Relaxed structures: P-4m2 AlGaAs2(100) [zincblende (110)] on R-3m BaTiF6(11-20)

5 cells of AlGaAs2(100) on 4 of BaTiF6(11-20), with [011] along [0001]; the film is strained by +3.9% and +3.4% in the plane and −1.7% along its normal. The learned potential PET-MAD placed the film on the substrate, for up to three pairs of terminations. DFT then relaxed up to 6 Å on each side of the interface, with the rest of the substrate held and the rest of the film rigid, and the same atoms of each slab alone.

The interface (30 Al, 60 As, 20 Ba, 120 F, 30 Ga and 20 Ti atoms), relaxed in r2SCAN+rVV10:
280
Lattice="3.5257 6.2508 0 -15.9512 6.2508 0 0 0 56" pbc="T T F"
F -4.261 2.34 7.269
F 0.608 2.34 7.269
F -6.825 3.907 7.261
F -1.955 3.907 7.261
F -10.473 8.591 7.269
F -5.604 8.591 7.269
F -13.037 10.158 7.261
F -8.168 10.158 7.261
F -2.24 1.442 8.468
Ti -7.973 3.125 8.456
Ti -3.104 3.125 8.456
F -8.839 4.808 8.474
F -3.97 4.808 8.474
F 0.899 4.808 8.474
F -13.322 7.693 8.468
F -8.453 7.693 8.468
F -3.584 7.693 8.468
Ti -14.186 9.376 8.456
Ti -9.317 9.376 8.456
F -10.183 11.058 8.474
Ba 0.002 0.001 8.671
Ba -11.08 6.252 8.671
Ba -6.211 6.252 8.671
Ba -1.342 6.252 8.671
F -4.253 2.492 9.836
F 0.617 2.492 9.836
F -6.819 3.761 9.83
F -1.95 3.761 9.83
F -10.465 8.743 9.836
F -5.596 8.743 9.836
F -13.032 10.012 9.83
F -8.163 10.012 9.83
F -1.24 0.617 10.974
F -9.845 5.633 10.977
F -4.976 5.633 10.977
F -0.107 5.633 10.977
F -12.322 6.868 10.974
F -7.453 6.868 10.974
F -2.584 6.868 10.974
F -11.189 11.883 10.977
F -3.18 1.719 12.264
Ba -5.541 3.125 12.264
Ba -0.672 3.125 12.264
F -7.902 4.532 12.264
F -3.033 4.532 12.264
F 1.837 4.532 12.264
Ti -13.517 6.251 12.264
Ti -8.647 6.251 12.264
Ti -3.778 6.251 12.264
Ti 1.091 6.251 12.264
F -14.262 7.97 12.264
F -9.393 7.97 12.264
F -4.524 7.97 12.264
Ba -11.754 9.376 12.264
Ba -6.885 9.376 12.264
F -9.245 10.783 12.264
F -1.228 0.618 13.558
F -9.854 5.633 13.558
F -4.984 5.633 13.558
F -0.115 5.633 13.558
F -12.31 6.869 13.558
F -7.441 6.869 13.558
F -2.572 6.869 13.558
F -11.197 11.883 13.558
F -4.313 2.507 14.643
F 0.557 2.507 14.643
F -6.769 3.744 14.643
F -1.9 3.744 14.643
F -10.525 8.758 14.643
F -5.656 8.758 14.643
F -12.982 9.994 14.643
F -8.113 9.994 14.643
Ba 0 0 15.937
F -2.361 1.406 15.937
Ti -7.976 3.125 15.937
Ti -3.106 3.125 15.937
Ti 1.763 3.125 15.937
F -8.721 4.844 15.937
F -3.852 4.844 15.937
F 1.017 4.844 15.937
Ba -11.082 6.251 15.937
Ba -6.213 6.251 15.937
Ba -1.343 6.251 15.937
F -13.443 7.657 15.937
F -8.574 7.657 15.937
F -3.705 7.657 15.937
Ti -9.319 9.376 15.937
F -10.065 11.095 15.937
F -4.313 2.507 17.231
F 0.557 2.507 17.231
F -6.769 3.744 17.231
F -1.9 3.744 17.231
F -10.525 8.758 17.231
F -5.656 8.758 17.231
F -12.982 9.994 17.231
F -8.113 9.994 17.231
F -1.228 0.618 18.316
F -9.854 5.633 18.316
F -4.984 5.633 18.316
F -0.115 5.633 18.316
F -12.31 6.869 18.316
F -7.441 6.869 18.316
F -2.572 6.869 18.316
F -11.197 11.883 18.316
F -7.922 4.553 19.498
F -14.238 7.983 19.47
Ba -5.546 3.124 19.646
Ba -0.691 3.108 19.608
F -3.026 4.543 19.628
F 1.859 4.557 19.633
Ti 1.082 6.244 19.613
Ti -13.523 6.285 19.608
Ti -8.648 6.253 19.582
Ti -3.782 6.257 19.591
F -9.382 7.973 19.559
F -4.538 7.951 19.57
Ba -11.747 9.4 19.599
Ba -6.878 9.388 19.65
F -3.201 1.709 19.651
F -9.232 10.819 19.681
F -0.183 5.587 20.836
F -4.964 5.616 20.907
F -9.825 5.657 20.922
F -12.329 6.941 20.909
F -7.462 6.867 20.9
F -2.592 6.893 20.888
F -11.213 11.966 20.906
F -1.316 0.607 20.976
F 0.815 2.543 21.682
F -7.059 3.697 21.726
F -5.627 8.674 21.943
F -10.265 8.878 21.869
F -2.056 3.513 22.106
F -12.815 9.973 22.064
F -7.891 10.107 22.284
F -4.445 2.42 22.384
F 0.965 4.822 23.13
Ba -1.411 6.131 23.194
Ba -6.225 6.234 23.181
Ti -14.195 9.346 23.213
Ba -10.972 6.342 23.289
F -3.692 7.585 23.328
Ti -4.438 9.319 23.283
Ti -9.306 9.453 23.322
F -9.945 11.208 23.299
Ba -12.439 12.382 23.349
F -13.35 7.676 23.423
F -8.502 7.766 23.401
F -8.696 4.809 23.453
F -3.906 4.796 23.459
Ti -3.132 3.089 23.562
F -2.546 1.32 23.737
F -6.385 3.704 24.002
F 0.324 2.36 24.07
F -5.728 8.607 24.416
F -10.678 8.852 24.362
F -1.833 3.823 24.581
F -13.309 10.065 24.649
F -8.305 10.091 25.005
F -4.204 2.728 25.241
As -1.895 6.262 26.637
As -9.072 7.355 26.624
As -10.84 11.311 26.61
As -7.212 3.719 26.708
As -0.19 2.437 26.805
Al -5.054 2.461 26.838
Al -8.8 9.847 26.779
Al -0.02 4.825 27.272
Al -7.13 6.058 27.309
Al -14.171 7.37 27.336
As -10.756 4.329 28.604
As -3.609 3.166 28.706
Ga -3.179 5.636 28.661
As 1.714 5.652 28.749
Ga -10.278 6.8 28.682
As -5.354 6.918 28.721
As -12.394 8.177 28.743
Ga -4.998 9.41 28.693
Ga -12.041 10.674 28.665
Ga -1.465 1.892 28.795
Al -4.978 2.514 30.673
As -0.067 2.506 30.729
As -7.173 3.757 30.692
Al 0.325 4.997 30.712
Al -6.749 6.244 30.702
As -1.857 6.267 30.674
Al -13.821 7.503 30.698
As -8.945 7.486 30.672
Al -8.525 9.984 30.651
As -10.711 11.262 30.677
Ga -1.421 1.868 32.656
As -3.613 3.13 32.656
As -10.699 4.38 32.656
Ga -3.201 5.619 32.656
As 1.692 5.63 32.656
Ga -10.287 6.869 32.656
As -5.393 6.88 32.656
As -12.479 8.13 32.656
Ga -4.981 9.369 32.656
Ga -12.067 10.619 32.656
Al -4.963 2.481 34.62
As -0.053 2.495 34.619
As -7.139 3.745 34.619
Al 0.343 4.981 34.62
Al -6.743 6.232 34.62
As -1.833 6.245 34.619
Al -13.829 7.482 34.62
As -8.919 7.496 34.619
Al -8.523 9.982 34.62
As -10.699 11.246 34.619
Ga -1.421 1.868 36.583
As -3.613 3.13 36.583
As -10.699 4.38 36.583
Ga -3.201 5.619 36.583
As 1.692 5.63 36.583
Ga -10.287 6.869 36.583
As -5.393 6.88 36.583
As -12.479 8.13 36.583
Ga -4.981 9.369 36.583
Ga -12.067 10.619 36.583
Al -4.963 2.481 38.547
As -0.053 2.495 38.546
As -7.139 3.745 38.546
Al 0.343 4.981 38.547
Al -6.743 6.232 38.547
As -1.833 6.245 38.546
Al -13.829 7.482 38.547
As -8.919 7.496 38.546
Al -8.523 9.982 38.547
As -10.699 11.246 38.546
Ga -1.421 1.868 40.51
As -3.613 3.13 40.51
As -10.699 4.38 40.51
Ga -3.201 5.619 40.51
As 1.692 5.63 40.51
Ga -10.287 6.869 40.51
As -5.393 6.88 40.51
As -12.479 8.13 40.51
Ga -4.981 9.369 40.51
Ga -12.067 10.619 40.51
Al -4.963 2.481 42.474
As -0.053 2.495 42.473
As -7.139 3.745 42.473
Al 0.343 4.981 42.474
Al -6.743 6.232 42.474
As -1.833 6.245 42.473
Al -13.829 7.482 42.474
As -8.919 7.496 42.473
Al -8.523 9.982 42.474
As -10.699 11.246 42.473
Ga -1.426 1.849 44.422
Ga -3.206 5.599 44.422
Ga -10.291 6.849 44.422
Ga -4.986 9.35 44.422
Ga -12.071 10.6 44.422
As -3.629 3.103 44.451
As -10.714 4.353 44.451
As 1.677 5.604 44.451
As -5.409 6.854 44.451
As -12.494 8.104 44.451
As -0.038 2.497 46.398
As -7.123 3.747 46.398
As -1.818 6.247 46.398
As -8.903 7.497 46.398
As -10.683 11.248 46.398
Al -4.952 2.477 46.482
Al 0.354 4.977 46.482
Al -6.731 6.227 46.482
Al -13.817 7.477 46.482
Al -8.511 9.977 46.482
Ga -1.791 1.673 47.884
Ga -3.571 5.424 47.884
Ga -10.656 6.674 47.884
Ga -5.35 9.174 47.884
Ga -12.436 10.424 47.884
As -3.724 3.052 48.545
As -10.81 4.302 48.545
As 1.581 5.552 48.545
As -5.504 6.803 48.545
As -12.59 8.053 48.545

The strained slab of P-4m2 AlGaAs2(100) [zincblende (110)] alone (30 Al, 60 As and 30 Ga atoms), relaxed in r2SCAN+rVV10:
120
Lattice="3.5257 6.2508 0 -15.9512 6.2508 0 0 0 35.84" pbc="T T F"
As -0.105 2.212 6.941
As -7.19 3.461 6.941
As -1.885 5.962 6.94
As -8.97 7.212 6.942
As -10.751 10.964 6.941
Al -5.256 2.08 7.576
Al 0.049 4.582 7.577
Al -7.037 5.831 7.577
Al -14.122 7.082 7.577
Al -8.817 9.582 7.577
Ga -1.329 1.638 9.009
Ga -3.109 5.388 9.008
Ga -10.195 6.639 9.01
Ga -4.89 9.139 9.009
Ga -11.975 10.39 9.009
As -3.513 2.901 9.065
As 1.793 5.402 9.065
As -5.293 6.651 9.065
As -12.378 7.902 9.066
As -7.072 10.402 9.066
Al -4.894 2.256 11.047
As -0.006 2.262 11.03
As -7.091 3.511 11.03
Al 0.411 4.757 11.047
Al -6.674 6.007 11.047
As -1.786 6.012 11.029
Al -13.76 7.258 11.047
As -8.871 7.262 11.03
Al -8.454 9.758 11.047
As -10.651 11.013 11.03
Ga -1.347 1.634 13.007
As -3.539 2.896 13.007
Ga -3.127 5.384 13.007
As 1.767 5.396 13.007
Ga -10.212 6.635 13.007
As -5.319 6.646 13.007
As -12.404 7.896 13.007
Ga -4.907 9.135 13.007
Ga -11.992 10.385 13.007
As -7.099 10.396 13.007
Al -4.889 2.247 14.972
As 0.021 2.261 14.97
As -7.065 3.511 14.97
Al 0.417 4.747 14.972
Al -6.669 5.997 14.972
As -1.759 6.011 14.97
Al -13.754 7.247 14.972
As -8.845 7.261 14.97
Al -8.449 9.748 14.972
As -10.624 11.012 14.97
Ga -1.347 1.634 16.934
As -3.539 2.896 16.934
Ga -3.127 5.384 16.934
As 1.767 5.396 16.934
Ga -10.212 6.635 16.934
As -5.319 6.646 16.934
As -12.404 7.896 16.934
Ga -4.907 9.135 16.934
Ga -11.992 10.385 16.934
As -7.099 10.396 16.934
Al -4.889 2.247 18.898
As 0.021 2.261 18.897
As -7.065 3.511 18.897
Al 0.417 4.747 18.898
Al -6.669 5.997 18.898
As -1.759 6.011 18.897
Al -13.754 7.247 18.898
As -8.845 7.261 18.897
Al -8.449 9.748 18.898
As -10.624 11.012 18.897
Ga -1.347 1.634 20.861
As -3.539 2.896 20.861
Ga -3.127 5.384 20.861
As 1.767 5.396 20.861
Ga -10.212 6.635 20.861
As -5.319 6.646 20.861
As -12.404 7.896 20.861
Ga -4.907 9.135 20.861
Ga -11.992 10.385 20.861
As -7.099 10.396 20.861
Al -4.889 2.247 22.826
As 0.021 2.261 22.824
As -7.065 3.511 22.824
Al 0.417 4.747 22.826
Al -6.669 5.997 22.826
As -1.759 6.011 22.824
Al -13.754 7.247 22.826
As -8.845 7.261 22.824
Al -8.449 9.748 22.826
As -10.624 11.012 22.824
Ga -1.351 1.614 24.773
As -3.554 2.869 24.803
Ga -3.131 5.365 24.773
As 1.752 5.369 24.803
Ga -10.217 6.615 24.773
As -5.334 6.62 24.803
As -12.42 7.87 24.803
Ga -4.911 9.115 24.773
Ga -11.997 10.365 24.773
As -7.114 10.37 24.803
As 0.037 2.262 26.749
As -7.049 3.512 26.749
As -1.743 6.013 26.749
As -8.829 7.263 26.749
As -10.609 11.013 26.749
Al -4.877 2.242 26.833
Al 0.429 4.743 26.833
Al -6.657 5.993 26.833
Al -13.743 7.243 26.833
Al -8.437 9.743 26.833
Ga -1.716 1.439 28.235
Ga -3.496 5.189 28.235
Ga -10.582 6.439 28.235
Ga -5.276 8.94 28.235
Ga -12.362 10.19 28.235
As -3.65 2.818 28.896
As 1.656 5.318 28.896
As -5.43 6.568 28.896
As -12.515 7.818 28.896
As -7.21 10.319 28.896

The interface (30 Al, 60 As, 20 Ba, 120 F, 30 Ga and 20 Ti atoms), relaxed in r2SCAN+rVV10:
280
Lattice="3.5257 6.2508 0 -15.9512 6.2508 0 0 0 56" pbc="T T F"
F -6.825 3.907 7.249
F -1.955 3.907 7.249
F -13.037 10.158 7.249
F -8.168 10.158 7.249
F -4.261 2.34 7.257
F 0.608 2.34 7.257
F -10.473 8.591 7.257
F -5.604 8.591 7.257
Ti -7.973 3.125 8.443
Ti -3.104 3.125 8.443
Ti -14.186 9.376 8.443
Ti -9.317 9.376 8.443
F -2.24 1.442 8.455
F -8.839 4.808 8.461
F -3.97 4.808 8.461
F 0.899 4.808 8.461
F -13.322 7.693 8.455
F -8.453 7.693 8.455
F -3.584 7.693 8.455
F -10.183 11.058 8.461
Ba 0.002 0.001 8.659
Ba -11.08 6.252 8.659
Ba -6.211 6.252 8.659
Ba -1.342 6.252 8.659
F -4.253 2.492 9.824
F 0.617 2.492 9.824
F -6.819 3.761 9.818
F -1.95 3.761 9.818
F -10.465 8.743 9.824
F -5.596 8.743 9.824
F -13.032 10.012 9.818
F -8.163 10.012 9.818
F -1.24 0.617 10.962
F -9.845 5.633 10.964
F -4.976 5.633 10.964
F -0.107 5.633 10.964
F -12.322 6.868 10.962
F -7.453 6.868 10.962
F -2.584 6.868 10.962
F -11.189 11.883 10.964
F -3.18 1.719 12.252
Ba -5.541 3.125 12.252
Ba -0.672 3.125 12.252
F -7.902 4.532 12.252
F -3.033 4.532 12.252
F 1.837 4.532 12.252
Ti -13.517 6.251 12.252
Ti -8.647 6.251 12.252
Ti -3.778 6.251 12.252
Ti 1.091 6.251 12.252
F -14.262 7.97 12.252
F -9.393 7.97 12.252
F -4.524 7.97 12.252
Ba -11.754 9.376 12.252
Ba -6.885 9.376 12.252
F -9.245 10.783 12.252
F -1.228 0.618 13.546
F -9.854 5.633 13.546
F -4.984 5.633 13.546
F -0.115 5.633 13.546
F -12.31 6.869 13.546
F -7.441 6.869 13.546
F -2.572 6.869 13.546
F -11.197 11.883 13.546
F -4.313 2.507 14.631
F 0.557 2.507 14.631
F -6.769 3.744 14.631
F -1.9 3.744 14.631
F -10.525 8.758 14.631
F -5.656 8.758 14.631
F -12.982 9.994 14.631
F -8.113 9.994 14.631
Ba 0 0 15.925
F -2.361 1.406 15.925
Ti -7.976 3.125 15.925
Ti -3.106 3.125 15.925
Ti 1.763 3.125 15.925
F -8.721 4.844 15.925
F -3.852 4.844 15.925
F 1.017 4.844 15.925
Ba -11.082 6.251 15.925
Ba -6.213 6.251 15.925
Ba -1.343 6.251 15.925
F -13.443 7.657 15.925
F -8.574 7.657 15.925
F -3.705 7.657 15.925
Ti -9.319 9.376 15.925
F -10.065 11.095 15.925
F -4.313 2.507 17.218
F 0.557 2.507 17.218
F -6.769 3.744 17.218
F -1.9 3.744 17.218
F -10.525 8.758 17.218
F -5.656 8.758 17.218
F -12.982 9.994 17.218
F -8.113 9.994 17.218
F -1.228 0.618 18.304
F -9.854 5.633 18.304
F -4.984 5.633 18.304
F -0.115 5.633 18.304
F -12.31 6.869 18.304
F -7.441 6.869 18.304
F -2.572 6.869 18.304
F -11.197 11.883 18.304
F -3.045 4.542 19.507
F -9.374 7.988 19.516
F -3.194 1.697 19.587
Ba -5.556 3.136 19.648
Ba -0.675 3.129 19.636
F 1.847 4.541 19.613
F -7.906 4.561 19.646
Ti -13.528 6.243 19.587
Ti -3.776 6.246 19.569
Ti -8.655 6.278 19.587
Ti 1.094 6.254 19.579
F -14.292 7.955 19.642
F -4.517 7.96 19.565
Ba -6.862 9.387 19.627
F -9.228 10.807 19.62
Ba -11.772 9.359 19.653
F -11.241 11.839 20.845
F -1.216 0.639 20.858
F -4.951 5.631 20.9
F -0.078 5.615 20.906
F -9.885 5.703 20.874
F -12.396 6.873 20.948
F -7.456 6.907 20.893
F -2.588 6.856 20.89
F -2.118 3.739 21.769
F -10.355 8.717 21.827
F -4.324 2.455 21.96
F -5.461 8.8 21.951
F -8.034 9.988 22.026
F -6.68 3.847 22.151
F -13.152 9.817 22.161
F 0.425 2.461 22.479
F -2.331 1.35 23.223
Ba -11.127 6.186 23.238
Ba -1.35 6.233 23.172
Ba 3.472 6.157 23.194
Ba -6.124 6.318 23.224
F -10.158 11.035 23.199
Ti -3.094 3.075 23.261
F -8.752 4.913 23.268
Ti -9.305 9.341 23.277
Ti -7.961 3.213 23.392
F -3.858 4.802 23.434
F -8.398 7.702 23.396
F -3.601 7.77 23.443
F 0.968 4.847 23.523
Ti 1.734 3.124 23.674
F -13.557 7.61 23.738
F -1.635 3.708 24.166
F -10.603 8.535 24.284
F -4.238 2.355 24.511
F -5.756 8.793 24.463
F -8.339 10.12 24.627
F -12.87 10.151 24.631
F -6.916 3.956 24.769
F 0.73 2.767 25.235
As -9.493 5.182 26.801
As 2.94 6.378 26.807
As -4.157 7.54 26.843
As -2.37 3.917 26.91
As -11.279 8.849 26.979
Ga -0.311 2.555 27.234
Ga -7.529 3.725 27.296
Ga -11.108 11.227 27.506
Ga -2.217 6.243 27.572
Ga -9.316 7.516 27.551
Al -3.617 3.322 28.925
As 1.283 3.319 28.942
As -5.829 4.531 28.904
Al -10.706 4.564 28.87
Al 1.699 5.79 28.867
Al -5.401 7.005 28.896
As -12.884 5.812 28.974
As -0.449 7.091 28.982
Al -12.519 8.296 28.991
As -7.537 8.33 28.973
Ga -0.097 2.663 30.912
Ga -7.181 3.897 30.91
As -2.292 3.916 30.933
As -9.379 5.158 30.898
Ga -1.872 6.404 30.941
As 3.012 6.412 30.896
As -4.075 7.647 30.906
Ga -8.954 7.652 30.937
Ga -10.749 11.4 30.944
As -11.147 8.908 30.953
Al -3.64 3.278 32.889
As 1.27 3.292 32.888
Al -10.726 4.528 32.889
As -5.816 4.542 32.888
As -12.902 5.792 32.888
Al 1.666 5.778 32.889
Al -5.42 7.029 32.889
As -0.51 7.042 32.888
Al -12.506 8.279 32.889
As -7.596 8.292 32.888
Ga -0.098 2.665 34.851
Ga -7.184 3.915 34.851
As -2.29 3.927 34.851
As -9.376 5.177 34.851
Ga -1.878 6.415 34.851
As 3.015 6.427 34.851
Ga -8.964 7.666 34.851
As -4.07 7.677 34.851
As -11.156 8.927 34.851
Ga -10.744 11.416 34.851
Al -3.64 3.278 36.816
As 1.27 3.292 36.814
Al -10.726 4.528 36.816
As -5.816 4.542 36.814
As -12.902 5.792 36.814
Al 1.666 5.778 36.816
Al -5.42 7.029 36.816
As -0.51 7.042 36.814
Al -12.506 8.279 36.816
As -7.596 8.292 36.814
Ga -0.098 2.665 38.778
Ga -7.184 3.915 38.778
As -2.29 3.927 38.778
As -9.376 5.177 38.778
Ga -1.878 6.415 38.778
As 3.015 6.427 38.778
Ga -8.964 7.666 38.778
As -4.07 7.677 38.778
As -11.156 8.927 38.778
Ga -10.744 11.416 38.778
Al -3.64 3.278 40.742
As 1.27 3.292 40.741
Al -10.726 4.528 40.742
As -5.816 4.542 40.741
As -12.902 5.792 40.741
Al 1.666 5.778 40.742
Al -5.42 7.029 40.742
As -0.51 7.042 40.741
Al -12.506 8.279 40.742
As -7.596 8.292 40.741
Ga -0.098 2.665 42.705
Ga -7.184 3.915 42.705
As -2.29 3.927 42.705
As -9.376 5.177 42.705
Ga -1.878 6.415 42.705
As 3.015 6.427 42.705
Ga -8.964 7.666 42.705
As -4.07 7.677 42.705
As -11.156 8.927 42.705
Ga -10.744 11.416 42.705
Al -3.651 3.284 44.662
As 1.248 3.295 44.675
Al -10.736 4.534 44.662
As -5.838 4.545 44.675
As -12.924 5.796 44.675
Al 1.655 5.784 44.662
Al -5.431 7.034 44.662
As -0.532 7.046 44.675
Al -12.516 8.284 44.662
As -7.618 8.296 44.675
As -2.27 3.925 46.638
As -9.356 5.175 46.638
As 3.036 6.425 46.638
As -4.05 7.675 46.638
As -11.136 8.925 46.638
Ga -0.081 2.663 46.695
Ga -7.166 3.913 46.695
Ga -1.861 6.413 46.695
Ga -8.946 7.663 46.695
Ga -10.726 11.414 46.695
Al -4.004 3.112 48.146
Al -11.089 4.362 48.146
Al 1.302 5.612 48.146
Al -5.784 6.863 48.146
Al -12.869 8.113 48.146
As 1.14 3.236 48.767
As -5.946 4.486 48.767
As -13.032 5.736 48.767
As -0.64 6.987 48.767
As -7.726 8.237 48.767

The strained slab of P-4m2 AlGaAs2(100) [zincblende (110)] alone (30 Al, 60 As and 30 Ga atoms), relaxed in r2SCAN+rVV10:
120
Lattice="3.5257 6.2508 0 -15.9512 6.2508 0 0 0 35.84" pbc="T T F"
As -2.394 3.853 6.955
As -9.48 5.104 6.955
As 2.911 6.353 6.955
As -4.174 7.604 6.955
As -11.261 8.854 6.954
Ga -0.467 2.47 7.62
Ga -7.553 3.721 7.62
Ga -2.247 6.221 7.62
Ga -9.334 7.471 7.62
Ga -11.113 11.221 7.619
Al -3.626 3.278 9.014
Al -10.712 4.528 9.014
Al 1.68 5.778 9.014
Al -5.406 7.029 9.014
Al -12.492 8.278 9.014
As 1.289 3.298 9.092
As -5.796 4.548 9.092
As -12.882 5.798 9.091
As -0.49 7.048 9.092
As -7.576 8.298 9.091
As -2.301 3.896 11.037
As -9.387 5.146 11.037
As 3.005 6.396 11.037
As -4.081 7.646 11.037
As -11.167 8.896 11.037
Ga -0.103 2.642 11.066
Ga -7.188 3.892 11.066
Ga -1.883 6.392 11.066
Ga -8.968 7.642 11.066
Ga -10.748 11.393 11.066
Al -3.643 3.272 13.018
As 1.266 3.286 13.017
Al -10.729 4.522 13.018
As -5.819 4.536 13.017
As -12.905 5.786 13.017
Al 1.662 5.773 13.018
Al -5.423 7.023 13.018
As -0.514 7.037 13.017
Al -12.509 8.273 13.018
As -7.599 8.287 13.017
Ga -0.102 2.659 14.98
Ga -7.187 3.909 14.98
As -2.294 3.921 14.98
As -9.379 5.171 14.98
Ga -1.882 6.41 14.98
As 3.012 6.421 14.98
Ga -8.967 7.66 14.98
As -4.074 7.671 14.98
As -11.159 8.922 14.98
Ga -10.747 11.41 14.98
Al -3.643 3.272 16.945
As 1.266 3.286 16.944
Al -10.729 4.522 16.945
As -5.819 4.536 16.944
As -12.905 5.786 16.944
Al 1.662 5.773 16.945
Al -5.423 7.023 16.945
As -0.514 7.037 16.944
Al -12.509 8.273 16.945
As -7.599 8.287 16.944
Ga -0.102 2.659 18.907
Ga -7.187 3.909 18.907
As -2.294 3.921 18.907
As -9.379 5.171 18.907
Ga -1.882 6.41 18.907
As 3.012 6.421 18.907
Ga -8.967 7.66 18.907
As -4.074 7.671 18.907
As -11.159 8.922 18.907
Ga -10.747 11.41 18.907
Al -3.643 3.272 20.872
As 1.266 3.286 20.87
Al -10.729 4.522 20.872
As -5.819 4.536 20.87
As -12.905 5.786 20.87
Al 1.662 5.773 20.872
Al -5.423 7.023 20.872
As -0.514 7.037 20.87
Al -12.509 8.273 20.872
As -7.599 8.287 20.87
Ga -0.102 2.659 22.834
Ga -7.187 3.909 22.834
As -2.294 3.921 22.834
As -9.379 5.171 22.834
Ga -1.882 6.41 22.834
As 3.012 6.421 22.834
Ga -8.967 7.66 22.834
As -4.074 7.671 22.834
As -11.159 8.922 22.834
Ga -10.747 11.41 22.834
Al -3.654 3.278 24.791
As 1.244 3.29 24.804
Al -10.74 4.528 24.791
As -5.841 4.54 24.804
As -12.927 5.79 24.804
Al 1.652 5.778 24.791
Al -5.434 7.028 24.791
As -0.536 7.04 24.804
Al -12.52 8.278 24.791
As -7.621 8.29 24.804
Ga -0.084 2.657 26.824
Ga -7.17 3.907 26.824
As -2.273 3.919 26.768
As -9.359 5.169 26.768
Ga -1.864 6.407 26.824
As 3.032 6.419 26.768
Ga -8.95 7.657 26.824
As -4.053 7.669 26.768
As -11.139 8.919 26.768
Ga -10.73 11.408 26.824
Al -4.007 3.107 28.275
Al -11.093 4.357 28.275
Al 1.299 5.607 28.275
Al -5.787 6.857 28.275
Al -12.873 8.107 28.275
As 1.136 3.23 28.896
As -5.949 4.481 28.896
As -13.035 5.731 28.896
As -0.644 6.981 28.896
As -7.729 8.231 28.896
